Relaxed point defects in CuGaSi2O6 (C2/c)

Each is one defect in a periodic cell, named by the atoms that it adds and removes. Nearby atoms may have rearranged, and its site needn't be the most stable one. Unless it was free, the lattice is the bulk crystal's, which may come from another functional.

One Cu vacancy (Cu7Ga8O48Si16, charge -1), loosely relaxed in r2SCAN:
79
Lattice="-9.6139 0 0.0299 -1.8231 8.7081 4.9749 1.8231 8.7081 -4.9749" pbc="T T T"
O -4.438 8.815 -4.777
O -6.944 9.392 -4.271
Si -1.452 9.516 -3.752
Cu -3.437 6.79 -3.718
Ga 1.365 7.913 -3.736
Si -5.425 9.525 -3.691
O -0.051 6.636 -3.42
O -4.863 10.985 -3.332
O 0.068 9.394 -3.173
O -2.44 8.784 -2.679
O -0.529 4.38 -2.264
O -5.357 8.689 -2.284
O -0.534 13.014 -2.294
O -3.038 3.716 -1.807
O -7.849 8.023 -1.767
O -3.032 12.392 -1.788
O -2.949 6.485 -1.637
O -7.648 10.747 -1.352
Si -7.206 3.573 -1.253
Si -2.386 7.947 -1.281
Ga -9.13 9.595 -1.251
Si -1.497 3.552 -1.227
Ga -4.339 5.208 -1.241
Cu 0.444 6.276 -1.245
Si -6.308 7.92 -1.21
Cu -4.384 10.642 -1.219
Si -7.21 12.264 -1.235
Si -1.496 12.284 -1.212
Ga -4.361 13.921 -1.218
Cu -9.136 14.986 -1.228
O -1.054 2.035 -1.122
O -5.762 6.445 -0.906
O -0.954 10.812 -0.877
O -5.74 15.208 -0.813
O -5.671 3.683 -0.672
O -0.852 8.027 -0.704
O -5.669 12.435 -0.656
O -8.166 4.292 -0.163
O -3.351 8.665 -0.19
O -8.177 13.084 -0.192
O -1.446 4.342 0.184
O -6.252 8.698 0.227
O -1.44 13.095 0.204
O -3.941 5.036 0.691
O -8.764 9.348 0.716
O -3.936 13.72 0.703
O -3.847 2.267 0.879
O -8.668 6.575 0.921
O -3.867 10.936 0.88
O -8.65 15.349 0.949
Ga -0.452 7.843 1.235
Si -3.299 9.476 1.231
Cu -0.464 11.094 1.233
Si -8.125 13.867 1.24
Ga -5.261 3.506 1.259
Si -8.138 5.096 1.251
Si -2.388 5.095 1.257
Cu -5.26 6.797 1.253
Si -7.225 9.484 1.272
Ga -5.263 12.212 1.257
Si -2.402 13.861 1.274
O -1.854 6.575 1.577
O -6.669 10.948 1.622
O -6.586 5.041 1.823
O -1.758 9.348 1.788
O -6.59 13.726 1.81
O -9.08 4.356 2.334
O -4.271 8.682 2.271
O -9.085 13.11 2.316
O -7.167 8.669 2.691
O -9.666 8.025 3.208
O -4.753 6.439 3.425
O -9.569 10.811 3.379
Si -4.21 7.918 3.716
Cu -6.151 10.633 3.731
Si -8.131 7.956 3.788
Ga -1.393 9.595 3.755
O -2.669 8.021 4.272
O -5.165 8.695 4.781

One Ga vacancy (Cu8Ga7O48Si16, charge -3), loosely relaxed in r2SCAN:
79
Lattice="-9.6139 0 0.0299 -1.8231 8.7081 4.9749 1.8231 8.7081 -4.9749" pbc="T T T"
O -4.326 8.837 -4.778
O -6.903 9.299 -4.199
Si -1.52 9.365 -3.777
Cu -3.434 6.67 -3.718
Ga 1.364 7.743 -3.731
Si -5.361 9.368 -3.657
O -0.087 6.574 -3.496
O 0.024 9.293 -3.234
O -4.831 10.821 -3.2
O -2.543 8.823 -2.652
O -0.465 4.193 -2.368
O -0.483 12.972 -2.398
O -5.292 8.446 -2.322
O -2.96 3.731 -1.822
O -7.813 8.054 -1.774
O -7.777 10.931 -1.795
O -2.943 12.339 -1.808
O -3.062 6.496 -1.687
Si -2.432 7.932 -1.277
Ga 0.478 9.534 -1.332
Si -1.405 12.266 -1.257
Si -7.267 12.368 -1.273
Si -7.299 3.571 -1.208
Si -1.438 3.65 -1.196
Ga -4.4 5.154 -1.236
Si -6.3 7.88 -1.182
Cu -4.403 10.675 -1.225
Ga -4.301 13.864 -1.229
O -0.915 10.78 -0.987
O -0.869 8.045 -0.941
O -5.63 15.219 -0.774
O -0.935 2.213 -0.666
O -5.759 3.625 -0.657
O -5.768 6.422 -0.742
O -5.745 12.45 -0.645
O -8.214 4.303 -0.078
O -3.331 8.672 -0.149
O -8.237 12.921 -0.105
O -1.436 4.628 0.098
O -1.371 13.101 0.131
O -6.165 8.817 0.152
Cu -9.43 7.163 0.268
O -8.56 9.637 0.52
O -4.006 4.737 0.603
O -3.873 2.112 0.748
O -3.88 13.632 0.659
O -3.975 10.916 0.754
O -8.618 15.291 1.041
Cu -0.457 2.377 1.242
Si -2.532 5.103 1.205
O -7.951 6.691 1.185
Si -3.379 9.502 1.246
Si -2.334 13.781 1.244
Ga -5.264 3.34 1.256
Si -7.987 5.118 1.307
Cu -5.265 6.646 1.256
Si -7.144 9.508 1.262
Cu -10.062 10.63 1.282
Ga -5.261 12.222 1.253
Si -8.188 13.79 1.265
O -2.546 6.671 1.355
O -6.555 10.929 1.739
O -6.644 13.641 1.85
O -6.519 4.732 1.909
O -1.967 9.643 1.993
Cu -1.089 7.139 2.295
O -9.091 4.639 2.406
O -4.357 8.821 2.364
O -9.15 13.099 2.372
O -7.189 8.704 2.675
O -4.758 6.424 3.25
O -9.648 8.057 3.466
O -9.626 10.797 3.509
Si -4.225 7.88 3.694
Cu -6.131 10.669 3.737
Si -8.084 7.946 3.796
Ga -11.007 9.538 3.849
O -2.712 8.052 4.289
O -5.232 8.449 4.834

One Si vacancy (Cu8Ga8O48Si15, charge -4), loosely relaxed in r2SCAN:
79
Lattice="-9.6139 0 0.0299 -1.8231 8.7081 4.9749 1.8231 8.7081 -4.9749" pbc="T T T"
O -4.153 8.724 -4.891
O -7.135 9.329 -4.3
Ga -8.213 7.92 -3.698
Si -1.471 9.506 -3.667
Cu -4.307 7.166 -3.584
Cu -7.472 11.06 -3.581
O -0.069 6.664 -3.33
Cu -5.205 9.989 -3.277
O 0.04 9.42 -3.055
O -2.39 8.671 -2.632
O -0.531 4.331 -2.282
O -0.512 12.906 -2.265
O -5.154 8.482 -2.221
O -3.025 3.73 -1.81
O -7.784 8.03 -1.731
O -3.053 12.426 -1.75
O -2.831 6.394 -1.393
O -7.746 10.812 -1.384
Cu -8.91 6.252 -1.29
Si -1.508 3.524 -1.248
Ga -4.296 5.219 -1.245
Si -6.209 7.929 -1.191
Si -2.373 7.903 -1.21
Ga -9.167 9.568 -1.155
Si -7.166 12.278 -1.169
Si -1.535 12.283 -1.157
Cu -9.109 15.019 -1.174
O -1.068 2.013 -1.084
Ga -4.396 13.915 -1.149
O -5.913 15.047 -1.1
Si -7.113 3.501 -0.953
Cu -5.088 1.685 -0.791
O -5.445 3.734 -0.822
O -5.743 6.435 -0.751
O -0.972 10.841 -0.712
O -0.823 8.017 -0.632
O -5.638 12.402 -0.633
O -8.119 4.666 -0.26
O -3.306 8.665 -0.135
O -8.148 13.055 -0.138
O -1.425 4.266 0.212
O -6.21 8.8 0.192
O -1.463 13.205 0.191
O -6.89 2.845 0.736
O -8.738 9.38 0.738
O -3.96 13.75 0.744
O -3.897 5.022 0.773
O -8.757 15.236 0.945
O -3.768 10.979 1.046
O -3.853 2.28 1.107
O -8.627 6.674 1.142
Ga -5.231 3.597 1.294
Si -2.349 5.031 1.306
Si -8.059 5.201 1.301
Cu -5.195 6.836 1.274
Ga -10.075 7.862 1.328
Si -7.183 9.521 1.256
Si -3.295 9.486 1.255
Ga -5.205 12.166 1.272
Si -8.137 13.806 1.327
Si -2.435 13.899 1.309
Cu -10.038 11.179 1.365
O -6.702 11.016 1.534
O -1.771 6.481 1.674
O -1.77 9.289 1.841
O -6.553 13.886 1.786
O -6.519 5.133 1.852
O -9.009 4.255 2.284
O -4.29 8.662 2.27
O -8.985 13.024 2.44
O -7.107 8.632 2.611
O -9.639 8.1 3.222
O -9.69 10.908 3.375
O -4.853 6.49 3.502
Si -8.08 7.898 3.73
Si -4.239 7.94 3.741
Ga -10.973 9.565 3.822
O -2.709 7.901 4.244
O -5.085 8.8 4.819

One interstitial O atom (Cu8Ga8O49Si16, charge -2), loosely relaxed in r2SCAN:
81
Lattice="-9.6139 0 0.0299 -1.8231 8.7081 4.9749 1.8231 8.7081 -4.9749" pbc="T T T"
O -4.396 8.813 -4.843
O -6.903 9.274 -4.347
Ga 1.341 7.761 -3.862
Si -1.557 9.398 -3.77
Si -5.392 9.552 -3.77
Cu -3.703 6.753 -3.653
O -0.156 6.589 -3.516
O -0.014 9.31 -3.231
O -5.807 6.881 -2.899
O -2.489 8.649 -2.67
O -7.31 4.702 -2.493
O -0.513 4.326 -2.31
O -0.573 12.858 -2.329
O -5.289 9.065 -2.21
O -7.837 7.995 -1.907
O -2.973 3.596 -1.777
O -3.095 12.318 -1.813
O -7.869 10.88 -1.691
O -2.884 6.353 -1.572
Si -6.176 7.794 -1.478
Cu -8.964 6.273 -1.256
Si -2.379 7.838 -1.261
Ga 0.465 9.487 -1.318
Si -1.451 3.599 -1.207
Si -7.254 3.683 -1.216
Ga -4.375 5.198 -1.224
Cu -4.59 10.588 -1.156
Si -1.559 12.137 -1.241
Si -7.311 12.304 -1.157
Ga -4.408 13.894 -1.206
O -1.048 10.647 -1
O -0.856 2.166 -0.797
O -5.826 15.147 -0.805
O -5.708 3.758 -0.671
O -0.834 7.943 -0.707
O -5.733 12.334 -0.661
O -5.566 6.546 -0.559
O -3.32 8.548 -0.15
O -8.249 4.328 -0.089
O -6.328 8.764 -0.033
O -8.171 12.823 0.11
O -1.402 4.453 0.176
O -1.499 12.918 0.192
O -9.127 15.015 0.405
O -3.92 4.874 0.688
O -8.755 9.391 0.669
O -3.969 13.667 0.661
O -3.967 2.14 0.842
O -3.84 10.94 0.824
O -8.693 6.62 0.952
Ga -5.305 3.481 1.242
Ga -0.476 7.876 1.228
Si -7.169 9.342 1.185
Si -3.315 9.468 1.185
Cu -9.56 11.344 1.154
Si -2.429 13.788 1.22
Cu -10.062 2.31 1.271
O -6.831 2.385 1.292
Si -2.416 5.047 1.285
Si -8.197 5.145 1.328
Cu -5.236 6.713 1.325
Ga -5.308 12.136 1.284
Si -8.105 14.104 1.349
O -1.909 6.546 1.624
O -6.594 10.76 1.705
O -1.789 9.361 1.781
O -6.665 4.992 1.89
O -6.565 13.498 1.87
O -4.329 8.833 2.29
O -9.177 4.54 2.477
O -7.147 8.433 2.551
O -9.645 8.127 3.157
O -4.803 6.466 3.301
O -9.594 10.94 3.294
Cu -1.572 6.313 3.522
Si -8.122 7.916 3.739
Si -4.287 7.957 3.664
Ga -10.953 9.608 3.696
Cu -6.241 10.675 3.736
O -2.779 8.173 4.227
O -5.291 8.578 4.773

One interstitial Cu atom (Cu9Ga8O48Si16, charge +1), loosely relaxed in r2SCAN:
81
Lattice="-9.6139 0 0.0299 -1.8231 8.7081 4.9749 1.8231 8.7081 -4.9749" pbc="T T T"
O -6.822 9.367 -4.315
Cu -3.392 6.717 -3.719
Ga -8.202 7.872 -3.705
Si -5.284 9.474 -3.728
Si -1.509 9.473 -3.714
O 0.036 6.569 -3.225
O -4.769 10.914 -3.218
O 0.029 9.365 -3.129
O -5.218 8.46 -2.455
O -2.479 8.983 -2.508
O -0.392 12.819 -2.514
O -7.303 4.713 -2.426
O -2.903 3.718 -1.878
O -2.928 12.469 -1.874
O -2.905 6.519 -1.759
O -7.728 8.087 -1.831
O -7.776 10.893 -1.689
Si -1.373 3.614 -1.29
Si -6.19 7.958 -1.26
Si -1.388 12.379 -1.32
Si -7.228 3.672 -1.15
Ga -4.293 5.263 -1.234
Cu -9.092 6.378 -1.213
Si -2.407 7.963 -1.243
Ga -9.143 9.596 -1.223
Cu -4.297 10.732 -1.25
Si -7.243 12.323 -1.18
Ga -4.322 13.968 -1.237
Cu -9.144 15.089 -1.227
O -0.841 2.186 -0.777
O -0.918 10.917 -0.811
O -5.675 6.522 -0.746
O -5.71 15.225 -0.707
O -5.687 3.763 -0.599
O -0.879 8.115 -0.636
O -5.713 12.425 -0.594
O -6.138 0.269 0.043
O -8.222 4.116 0.043
O -1.307 4.646 -0.032
O -3.397 8.401 -0.028
O -6.1 8.945 0.037
O -1.312 13.423 -0.047
O -3.398 17.164 -0.01
O -8.22 12.769 0.082
O -3.814 5.01 0.616
O -3.832 13.693 0.619
O -3.846 2.205 0.748
O -8.612 9.323 0.651
O -3.859 10.852 0.745
O -8.661 6.561 0.785
O -8.652 15.28 0.756
Cu -1.567 11.225 1.093
Si -2.28 5.123 1.185
Si -2.3 13.869 1.182
Cu -10.026 2.359 1.27
Ga -5.221 3.484 1.25
Si -8.159 5.126 1.321
Cu -5.213 6.676 1.252
Ga -10.028 7.831 1.269
Si -7.059 9.38 1.252
Si -3.384 9.382 1.257
Ga -5.222 12.188 1.251
Si -8.137 13.871 1.322
Cu -8.86 11.227 1.419
O -1.779 6.558 1.722
O -6.585 10.852 1.763
O -6.623 5.013 1.887
O -1.83 9.325 1.856
O -6.606 13.695 1.885
O -2.217 12.766 2.421
O -9.131 4.645 2.536
O -7.043 8.4 2.538
O -4.342 8.949 2.474
O -9.561 8.116 3.144
O -4.764 6.522 3.251
O -9.523 10.918 3.319
Si -8.034 7.959 3.752
Si -4.25 7.958 3.767
Ga -10.91 9.598 3.759
Cu -6.131 10.729 3.756
O -2.713 8.086 4.342

One interstitial Ga atom (Cu8Ga9O48Si16, charge +1), loosely relaxed in r2SCAN:
81
Lattice="-9.6139 0 0.0299 -1.8231 8.7081 4.9749 1.8231 8.7081 -4.9749" pbc="T T T"
O -4.443 8.899 -4.673
O -7.014 9.438 -4.237
Cu -3.517 6.808 -3.662
Ga -8.22 7.843 -3.673
Si -1.552 9.366 -3.701
Si -5.488 9.646 -3.668
O 0.083 6.461 -3.47
O -5.07 11.176 -3.497
O 0.012 9.275 -3.191
O -2.447 8.398 -2.714
O -0.568 4.277 -2.254
O -0.642 12.85 -2.323
O -5.387 8.944 -2.183
O -3.103 3.578 -1.794
O -3.138 12.301 -1.767
O -7.853 8.056 -1.739
O -7.796 10.824 -1.569
Si -1.557 3.451 -1.264
O -2.792 6.225 -1.336
Ga 0.437 9.505 -1.252
Ga -0.287 14.832 -1.256
Si -7.255 3.674 -1.203
Ga -4.375 5.201 -1.201
Cu 0.441 6.222 -1.248
Si -2.348 7.749 -1.203
Si -6.302 8.005 -1.185
Cu -4.385 10.563 -1.193
Si -1.605 12.058 -1.248
Si -7.181 12.249 -1.194
Ga -4.304 13.921 -1.208
O -1.127 10.557 -1.073
Cu -7.636 14.89 -1.135
O -5.687 6.557 -0.911
O -5.645 15.389 -0.917
O -5.702 3.719 -0.677
O -0.796 7.9 -0.669
O -5.626 12.451 -0.697
O -8.179 4.566 -0.175
O -3.334 8.58 -0.211
O -8.094 13.008 -0.059
O -1.484 12.766 0.244
O -1.468 4.088 0.25
O -6.316 8.747 0.27
O -3.998 4.903 0.712
O -8.819 9.475 0.727
O -3.925 13.693 0.713
O -3.882 10.865 0.911
O -3.98 2.116 1.037
O -8.487 15.438 1.138
Si -2.448 4.962 1.214
O -8.596 6.741 1.177
Si -3.33 9.391 1.206
Si -7.267 9.632 1.248
Ga -5.233 12.204 1.238
Cu -0.547 2.422 1.283
Ga -5.309 3.476 1.256
Si -8.09 5.234 1.319
Cu -5.343 6.838 1.254
Ga -0.491 7.847 1.274
Cu -10.02 11.157 1.298
Si -2.374 13.723 1.268
Si -8.059 13.903 1.328
O -6.766 11.131 1.369
O -1.903 6.448 1.523
O -6.534 5.148 1.848
O -1.792 9.261 1.785
O -6.496 13.818 1.841
O -4.32 8.558 2.227
O -9.078 13.175 2.35
O -9.056 4.431 2.381
O -7.131 9.037 2.777
O -9.595 8.231 3.238
O -9.685 10.939 3.464
O -4.581 6.359 3.56
Si -4.265 7.938 3.735
Ga -1.39 9.601 3.726
Si -8.039 8.195 3.82
Cu -6.118 10.669 3.788
O -2.932 10.646 3.868
O -2.729 8.104 4.302
O -5.271 8.647 4.772

O in place of one Cu atom (Cu7Ga8O49Si16, charge -3), loosely relaxed in r2SCAN:
80
Lattice="-9.6139 0 0.0299 -1.8231 8.7081 4.9749 1.8231 8.7081 -4.9749" pbc="T T T"
O -6.919 9.318 -4.325
Cu -3.496 6.735 -3.76
Ga 1.385 7.86 -3.8
Si -1.474 9.472 -3.782
Si -5.411 9.538 -3.749
O 0.053 6.498 -3.372
O 0.034 9.249 -3.253
O -4.875 11 -3.34
O -2.503 8.874 -2.677
O -8.059 11.29 -2.403
O -0.498 4.248 -2.267
O -5.306 8.699 -2.337
O -0.606 13.191 -2.272
O -7.79 8.172 -1.862
O -3.003 3.804 -1.81
O -3.092 6.554 -1.775
O -3.028 12.373 -1.833
Ga -8.853 9.89 -1.489
Ga -4.378 5.198 -1.28
Cu 0.43 6.443 -1.312
Si -6.278 7.899 -1.289
Si -2.457 7.968 -1.318
Si -7.241 12.113 -1.263
Si -1.484 12.269 -1.272
Cu -8.712 14.833 -1.346
Si -1.502 3.55 -1.182
Si -7.277 3.561 -1.192
O -5.863 6.367 -1.178
Cu -4.456 10.672 -1.225
Ga -4.406 13.939 -1.209
O -0.915 10.788 -1.106
O -1.092 2.026 -1.019
O -5.659 15.35 -0.759
O -0.965 7.938 -0.741
O -5.657 12.507 -0.681
O -5.732 3.713 -0.645
O -7.106 10.569 -0.418
O -3.415 8.649 -0.191
O -8.238 12.891 -0.133
O -8.227 4.156 -0.02
O -6.248 0.259 0.064
O -1.471 4.394 0.2
O -1.438 12.934 0.224
O -6.21 8.448 0.253
O -3.97 5.071 0.648
O -8.837 9.354 0.619
O -8.704 6.564 0.716
O -3.89 13.697 0.702
O -3.845 2.237 0.791
O -3.86 10.94 0.846
O -8.651 15.26 0.905
Si -7.192 9.62 1.023
Ga -0.448 7.898 1.127
Ga -5.268 3.515 1.24
Si -2.425 5.192 1.241
Si -3.322 9.473 1.216
Cu -9.93 11.07 1.212
Ga -5.282 12.182 1.248
Si -8.169 13.769 1.24
Si -8.18 5.147 1.281
Cu -5.567 6.852 1.317
Si -2.365 13.749 1.291
O -1.901 6.674 1.492
O -6.588 5.086 1.799
O -1.78 9.405 1.764
O -6.629 13.611 1.782
O -6.47 10.834 1.897
O -4.26 8.723 2.305
O -9.146 13.08 2.36
O -7.254 8.629 2.465
O -9.013 4.789 2.606
O -9.674 8.004 3.155
O -4.751 6.404 3.392
O -9.614 10.799 3.404
Si -4.219 7.884 3.698
Si -8.104 8.047 3.682
Ga -1.436 9.571 3.73
Cu -6.11 10.639 3.786
O -2.682 7.988 4.248
O -5.205 8.58 4.792

O in place of one Ga atom (Cu8Ga7O49Si16, charge -5), loosely relaxed in r2SCAN:
80
Lattice="-9.6139 0 0.0299 -1.8231 8.7081 4.9749 1.8231 8.7081 -4.9749" pbc="T T T"
O -4.363 8.852 -4.803
O -6.887 9.33 -4.2
Cu -3.508 6.773 -3.845
Si -1.451 9.357 -3.828
Ga 1.371 7.767 -3.745
Si -5.353 9.495 -3.681
O -0.066 6.602 -3.441
O 0.124 9.355 -3.335
O -4.774 10.95 -3.299
O -2.398 8.8 -2.645
O -5.28 8.635 -2.298
O -0.515 4.385 -2.17
O -3.22 6.641 -1.957
O -7.578 10.886 -1.857
O -7.776 8.087 -1.826
O -2.878 12.381 -1.844
O -2.966 3.79 -1.748
Ga -9.068 9.604 -1.408
Ga -4.351 5.215 -1.311
Cu -3.917 10.545 -1.315
O -0.674 11.053 -1.291
Si -7.131 12.319 -1.307
Si -1.337 12.478 -1.256
Si -7.228 3.521 -1.21
Si -2.29 7.83 -1.203
Si -6.278 7.9 -1.249
Ga -4.333 13.847 -1.176
O -2.946 15.01 -1.248
Si -1.469 3.677 -1.053
O -5.827 6.394 -0.962
O -0.718 8.302 -0.931
O -0.944 2.188 -0.781
O -5.716 15.217 -0.818
O -5.682 3.651 -0.69
O -5.628 12.411 -0.662
O -3.294 8.77 -0.218
O -8.156 12.892 -0.181
O -8.128 4.305 -0.092
O -1.985 6.59 0.011
O -6.114 8.686 0.196
O -1.411 13.034 0.267
O -8.409 9.771 0.411
O -1.552 4.307 0.457
O -3.992 4.951 0.59
Cu -0.287 7.039 0.677
O -3.82 2.138 0.763
O -3.872 10.938 0.832
O -3.903 13.609 0.765
O -8.107 6.751 1.037
O -8.65 15.208 0.98
Ga -5.148 3.439 1.191
Si -7.933 5.201 1.246
Si -2.593 5.625 1.218
Cu -5.265 6.749 1.202
Si -7.074 9.495 1.249
Cu -10.034 9.733 1.205
Si -8.172 13.714 1.235
Si -3.413 9.452 1.273
Ga -5.179 12.206 1.289
Si -2.364 13.816 1.34
Cu -0.739 2.663 1.355
O -6.46 10.891 1.731
O -6.636 13.564 1.796
O -6.424 4.96 1.853
O -3.296 7.025 1.976
O -1.99 9.531 2.025
O -9.118 12.978 2.326
O -8.937 4.632 2.405
O -4.478 8.996 2.442
O -7.273 8.684 2.635
O -2.341 4.853 2.761
Cu -10.747 6.398 3.167
O -9.726 7.983 3.406
Si -4.094 7.744 3.521
O -9.559 10.736 3.608
Cu -5.851 10.518 3.708
Si -8.161 7.957 3.777
Ga -1.422 9.557 3.855
O -2.644 8.024 4.294
O -5.108 8.518 4.739

O in place of one Si atom (Cu8Ga8O49Si15, charge -6), loosely relaxed in r2SCAN:
80
Lattice="-9.6139 0 0.0299 -1.8231 8.7081 4.9749 1.8231 8.7081 -4.9749" pbc="T T T"
O -2.908 8.068 -4.57
O -7.296 9.51 -4.281
Cu -5.248 9.858 -3.911
Si -1.816 9.222 -3.817
Ga 1.338 7.99 -3.733
Cu -4.488 7.583 -3.545
O -0.053 6.645 -3.361
O -0.145 9.314 -3.062
O -2.405 8.735 -2.353
O -0.637 4.419 -2.232
O -5.287 8.822 -2.229
O -0.591 12.839 -2.242
O -3.1 3.589 -1.772
O -7.837 8.089 -1.722
O -3.115 12.383 -1.688
O -7.908 10.853 -1.36
Si -1.535 3.456 -1.283
Si -7.236 3.689 -1.287
O -2.813 6.284 -1.34
Ga -4.385 5.245 -1.184
Si -6.239 8.071 -1.235
Ga 0.338 9.502 -1.205
Si -7.266 12.296 -1.181
Cu -8.752 15.056 -1.234
Cu -8.883 6.353 -1.104
Si -2.348 7.794 -1.094
Si -1.614 12.238 -1.122
Ga -4.513 14.099 -1.059
O -2.959 15.168 -1.15
O -5.734 6.572 -0.862
O -6.011 15.204 -0.907
O -5.704 3.838 -0.724
O -1.032 10.797 -0.669
O -5.748 12.413 -0.602
O -0.799 7.916 -0.535
O -8.209 4.577 -0.322
O -8.195 13.231 -0.178
O -3.345 8.504 -0.055
O -6.216 8.885 0.176
O -1.506 13.136 0.24
O -1.499 4.017 0.281
O -3.936 4.903 0.753
O -8.73 9.274 0.781
O -4.011 13.663 0.783
O -4.096 2.103 1.12
O -8.58 6.433 1.089
O -3.853 10.839 1.067
O -8.544 15.483 1.116
Cu -0.578 2.345 1.236
Ga -5.249 12.121 1.243
Si -7.945 4.865 1.328
Si -2.402 4.943 1.319
Cu -5.481 6.969 1.339
Si -3.273 9.374 1.293
Si -7.195 9.455 1.329
Cu -0.554 11.036 1.263
Si -2.477 13.906 1.304
Si -8.067 13.971 1.28
O -7.172 3.206 1.387
Ga -5.335 3.503 1.392
Ga -9.905 7.689 1.439
O -1.774 6.377 1.595
O -6.778 10.988 1.594
O -1.734 9.18 1.832
O -6.554 13.789 1.853
O -6.462 5.365 1.963
O -4.209 8.423 2.243
O -9.077 13.226 2.279
O -9.149 4.368 2.374
O -6.954 8.435 2.564
O -9.815 11.065 3.22
O -9.525 8.148 3.317
O -2.803 10.697 3.675
Si -4.1 7.892 3.784
Ga -10.857 9.53 3.789
Cu -6.207 10.696 3.844
Si -7.777 8.183 4.037
O -2.541 7.76 4.218
O -7.949 9.791 4.361
O -4.659 9.131 4.642

O in place of one Si atom (Cu8Ga8O49Si15, charge -5, atomic moments summing to 1 μB), loosely relaxed in r2SCAN:
80
Lattice="-9.6139 0 0.0299 -1.8231 8.7081 4.9749 1.8231 8.7081 -4.9749" pbc="T T T"
O -2.948 8.062 -4.562
O -7.238 9.511 -4.29
Si -1.821 9.234 -3.843
Cu -5.272 9.853 -3.843
Ga 1.355 7.99 -3.739
Cu -4.435 7.535 -3.466
O -0.033 6.637 -3.337
O -0.139 9.33 -3.103
O -2.398 8.786 -2.365
O -0.587 12.832 -2.251
O -0.636 4.405 -2.233
O -5.283 8.807 -2.214
O -3.106 3.58 -1.746
O -7.84 8.096 -1.729
O -3.102 12.377 -1.689
O -2.826 6.32 -1.388
O -7.904 10.848 -1.367
Si -1.532 3.453 -1.274
Si -7.24 3.711 -1.311
Ga -4.377 5.256 -1.192
Si -6.254 8.066 -1.222
Ga 0.34 9.501 -1.221
Si -7.263 12.293 -1.182
Cu -8.823 15.042 -1.243
Cu -4.524 2.016 -1.132
Cu -8.959 6.327 -1.116
Si -2.345 7.822 -1.115
Si -1.602 12.239 -1.118
Ga -4.507 14.085 -1.053
O -2.962 15.164 -1.15
O -5.74 6.571 -0.852
O -6.017 15.177 -0.906
O -5.703 3.841 -0.75
O -1.023 10.795 -0.675
O -0.795 7.925 -0.551
O -5.75 12.391 -0.583
O -6.186 1.052 -0.543
O -8.206 4.565 -0.318
O -8.195 13.225 -0.181
O -3.338 8.522 -0.068
O -6.218 8.891 0.184
O -1.497 13.142 0.238
O -1.489 4.033 0.281
O -3.929 4.92 0.747
O -8.727 9.276 0.786
O -4.005 13.66 0.788
O -4.137 2.107 1.015
O -8.574 6.437 1.075
O -3.84 10.842 1.094
O -8.507 15.507 1.095
Cu -0.575 2.326 1.235
Cu -0.546 11.041 1.25
Si -7.943 4.867 1.321
Si -2.391 4.948 1.32
Cu -5.455 6.956 1.333
Si -7.199 9.442 1.338
Si -3.265 9.373 1.29
Ga -5.233 12.123 1.255
Si -2.468 13.902 1.307
Si -8.062 13.985 1.265
O -7.138 3.181 1.383
Ga -5.318 3.554 1.403
Ga -9.9 7.691 1.435
O -1.765 6.384 1.605
O -6.74 10.95 1.703
O -1.727 9.176 1.836
O -6.549 13.796 1.847
O -6.456 5.356 1.956
O -4.201 8.406 2.227
O -9.086 13.269 2.273
O -9.13 4.356 2.368
O -6.956 8.444 2.595
O -9.789 11.068 3.2
O -9.517 8.137 3.327
O -2.794 10.695 3.716
Si -4.11 7.891 3.774
Ga -10.85 9.542 3.772
Si -7.797 8.144 4.027
O -2.556 7.782 4.237
O -4.714 9.13 4.6

Cu in place of one O atom (Cu9Ga8O47Si16, charge +1), loosely relaxed in r2SCAN:
80
Lattice="-9.6139 0 0.0299 -1.8231 8.7081 4.9749 1.8231 8.7081 -4.9749" pbc="T T T"
O -4.421 8.613 -4.674
O -6.969 9.15 -4.251
Cu -3.52 6.816 -3.719
Ga 1.321 7.771 -3.702
Si -5.443 9.408 -3.66
Si -1.51 9.401 -3.717
O -0.074 6.531 -3.257
Cu -5.379 11.545 -3.286
O 0.018 9.312 -3.134
O -2.497 8.956 -2.498
O -0.447 12.832 -2.453
O -5.318 8.608 -2.227
O -2.952 12.368 -1.869
O -2.963 3.701 -1.845
O -2.937 6.505 -1.705
O -7.843 8.008 -1.73
O -7.765 10.826 -1.678
Cu -4.281 10.571 -1.391
Ga -4.31 5.247 -1.287
Cu 0.45 6.252 -1.252
Si -7.239 12.299 -1.279
Si -1.414 12.285 -1.261
Ga -4.365 13.935 -1.252
Si -7.195 3.581 -1.193
Si -1.429 3.587 -1.25
Si -2.417 7.944 -1.211
Ga 0.448 9.556 -1.226
Cu -9.167 15.07 -1.176
Si -6.316 7.925 -1.131
O -5.819 15.126 -0.981
O -0.922 10.833 -0.8
O -0.898 2.161 -0.702
O -5.641 3.75 -0.663
O -5.725 6.474 -0.743
O -5.687 12.367 -0.724
O -0.877 8.033 -0.633
O -8.167 4.509 -0.234
O -8.196 12.937 -0.16
O -1.322 4.615 0.019
O -3.387 8.489 -0.025
O -1.406 13.279 0.028
O -3.444 17.114 -0.03
O -6.261 8.818 0.225
O -3.805 4.999 0.627
O -3.93 13.715 0.629
O -3.802 2.141 0.718
O -8.758 9.45 0.737
O -3.875 10.914 0.727
O -8.735 15.207 0.903
O -8.592 6.749 1.004
Ga -4.962 3.537 1.168
Si -2.267 5.125 1.236
Si -8.16 5.247 1.24
Cu -5.251 6.701 1.233
Ga -5.231 12.181 1.213
Si -8.137 13.765 1.235
Si -2.388 13.792 1.219
Cu -9.897 2.273 1.285
Ga -10.081 7.914 1.31
Si -7.221 9.524 1.324
Si -3.35 9.492 1.263
Cu -10.025 11.168 1.32
O -1.795 6.576 1.728
O -6.66 10.991 1.658
O -6.664 4.858 1.841
O -6.596 13.742 1.804
O -1.809 9.434 1.857
O -9.131 4.457 2.297
O -9.082 12.942 2.285
O -4.33 8.963 2.452
O -2.296 12.773 2.494
O -7.17 8.727 2.748
O -4.845 6.507 3.181
O -9.674 8.104 3.219
O -9.551 10.794 3.647
Si -4.296 7.933 3.721
Cu -6.134 10.65 3.702
Si -8.138 7.926 3.779
Ga -1.389 9.547 3.775
O -2.774 8.002 4.315
